Relaxed surfaces of PdAsS (P213)

Miller indices refer to the conventional cell with roughly a = 6.0 Å. A slab's termination, or an adsorbate's site, needn't be the most stable one. Unless it was free, the lattice is the bulk crystal's, which may come from another functional.

A (100) slab (8 As, 8 Pd and 8 S atoms), relaxed in RPBE:
24
Lattice="6.0815 0 0 0 6.0815 0 0 0 24.7659" pbc="T T F"
As 0.752 5.216 7.138
S 2.364 2.278 7.166
Pd 0.093 2.949 7.91
Pd 3.011 6.006 7.89
S 5.475 0.567 8.316
As 3.725 3.641 8.379
As 2.364 0.77 10.197
S 0.695 3.813 10.247
Pd 0.025 0.098 10.898
Pd 3.051 3.143 10.858
As 5.421 2.468 11.517
S 3.698 5.54 11.536
S 2.384 2.499 13.23
As 0.66 5.509 13.249
Pd 3.031 0.103 13.908
Pd 6.057 3.139 13.868
S 5.387 0.772 14.519
As 3.718 3.811 14.569
As 2.357 0.6 16.387
S 0.607 3.608 16.45
Pd 3.071 2.965 16.876
Pd 5.989 5.989 16.856
As 5.329 2.175 17.628
S 3.717 5.319 17.599

A (100) slab with C added as an adsorbate (8 As, 1 C, 8 Pd and 8 S atoms), relaxed in RPBE with the first 16 atoms held:
25
Lattice="6.0815 0 0 0 6.0815 0 0 0 24.7659" pbc="T T F"
S 2.364 2.278 5.916
As 0.752 5.216 5.888
Pd 3.011 6.006 6.64
Pd 0.093 2.949 6.66
S 5.475 0.567 7.066
As 3.725 3.641 7.129
As 2.364 0.77 8.947
S 0.695 3.813 8.997
Pd 0.025 0.098 9.648
Pd 3.051 3.143 9.608
As 5.421 2.468 10.267
S 3.698 5.54 10.286
S 2.384 2.499 11.98
As 0.66 5.509 11.999
Pd 6.057 3.139 12.618
Pd 3.031 0.103 12.658
As 3.721 3.835 13.335
S 5.447 0.847 13.365
As 2.114 0.71 15.001
C 6.019 0.618 15.055
S 0.596 3.589 15.11
Pd 2.999 3.012 15.647
Pd 5.022 5.056 15.834
As 5.365 2.074 16.282
S 2.893 5.5 16.688

A (100) slab with C added as an adsorbate (8 As, 1 C, 8 Pd and 8 S atoms), relaxed in RPBE with the first 16 atoms held:
25
Lattice="6.0815 0 0 0 6.0815 0 0 0 24.7659" pbc="T T F"
S 2.364 2.278 5.916
As 0.752 5.216 5.888
Pd 3.011 6.006 6.64
Pd 0.093 2.949 6.66
S 5.475 0.567 7.066
As 3.725 3.641 7.129
As 2.364 0.77 8.947
S 0.695 3.813 8.997
Pd 0.025 0.098 9.648
Pd 3.051 3.143 9.608
As 5.421 2.468 10.267
S 3.698 5.54 10.286
S 2.384 2.499 11.98
As 0.66 5.509 11.999
Pd 6.057 3.139 12.618
Pd 3.031 0.103 12.658
S 5.404 0.779 13.254
As 3.738 3.84 13.306
As 2.169 0.641 15.06
S 0.613 3.866 15.401
Pd 2.89 2.926 15.537
Pd 5.939 0.144 15.746
C 4.367 1.757 16.356
S 3.76 0.196 16.873
As 6.073 2.345 17.06

A (100) slab (8 As, 8 Pd and 8 S atoms), relaxed in RPBE with the first 16 atoms held:
24
Lattice="6.0815 0 0 0 6.0815 0 0 0 24.7659" pbc="T T F"
S 2.364 2.278 5.916
As 0.752 5.216 5.888
Pd 3.011 6.006 6.64
Pd 0.093 2.949 6.66
S 5.475 0.567 7.066
As 3.725 3.641 7.129
As 2.364 0.77 8.947
S 0.695 3.813 8.997
Pd 0.025 0.098 9.648
Pd 3.051 3.143 9.608
As 5.421 2.468 10.267
S 3.698 5.54 10.286
S 2.384 2.499 11.98
As 0.66 5.509 11.999
Pd 6.057 3.139 12.618
Pd 3.031 0.103 12.658
S 5.382 0.719 13.349
As 3.731 3.841 13.304
As 2.294 0.863 15.036
S 0.645 3.609 14.987
Pd 5.447 5.522 15.55
Pd 2.974 3.276 15.635
As 5.222 3.328 16.637
S 3.33 5.732 16.619

A (100) slab with CH3 added as an adsorbate (8 As, 1 C, 3 H, 8 Pd and 8 S atoms), relaxed in RPBE with the first 16 atoms held:
28
Lattice="6.0815 0 0 0 6.0815 0 0 0 24.7659" pbc="T T F"
S 2.364 2.278 5.916
As 0.752 5.216 5.888
Pd 3.011 6.006 6.64
Pd 0.093 2.949 6.66
S 5.475 0.567 7.066
As 3.725 3.641 7.129
As 2.364 0.77 8.947
S 0.695 3.813 8.997
Pd 0.025 0.098 9.648
Pd 3.051 3.143 9.608
As 5.421 2.468 10.267
S 3.698 5.54 10.286
S 2.384 2.499 11.98
As 0.66 5.509 11.999
Pd 6.057 3.139 12.618
Pd 3.031 0.103 12.658
S 5.391 0.788 13.214
As 3.723 3.821 13.307
As 2.408 0.553 15.197
S 0.742 3.613 15.295
Pd 3.098 2.944 15.702
Pd 0.041 5.884 15.767
As 5.376 2.1 16.317
S 3.798 5.254 16.418
C 5.689 2.493 18.25
H 0.653 2.272 18.492
H 5.455 3.543 18.461
H 5.023 1.831 18.818

A (100) slab with CH3 added as an adsorbate (8 As, 1 C, 3 H, 8 Pd and 8 S atoms), relaxed in RPBE with the first 16 atoms held:
28
Lattice="6.0815 0 0 0 6.0815 0 0 0 24.7659" pbc="T T F"
S 2.364 2.278 5.916
As 0.752 5.216 5.888
Pd 3.011 6.006 6.64
Pd 0.093 2.949 6.66
S 5.475 0.567 7.066
As 3.725 3.641 7.129
As 2.364 0.77 8.947
S 0.695 3.813 8.997
Pd 0.025 0.098 9.648
Pd 3.051 3.143 9.608
As 5.421 2.468 10.267
S 3.698 5.54 10.286
S 2.384 2.499 11.98
As 0.66 5.509 11.999
Pd 6.057 3.139 12.618
Pd 3.031 0.103 12.658
S 5.392 0.735 13.324
As 3.72 3.822 13.289
As 2.351 0.696 15.086
S 0.593 3.694 15.123
Pd 3.035 3.068 15.603
Pd 6.001 0.084 15.702
S 3.657 5.402 16.328
As 5.303 2.385 16.408
H 0.884 4.931 17.828
C 0.467 5.939 17.751
H 1.21 0.61 18.028
H 5.638 6.043 18.35
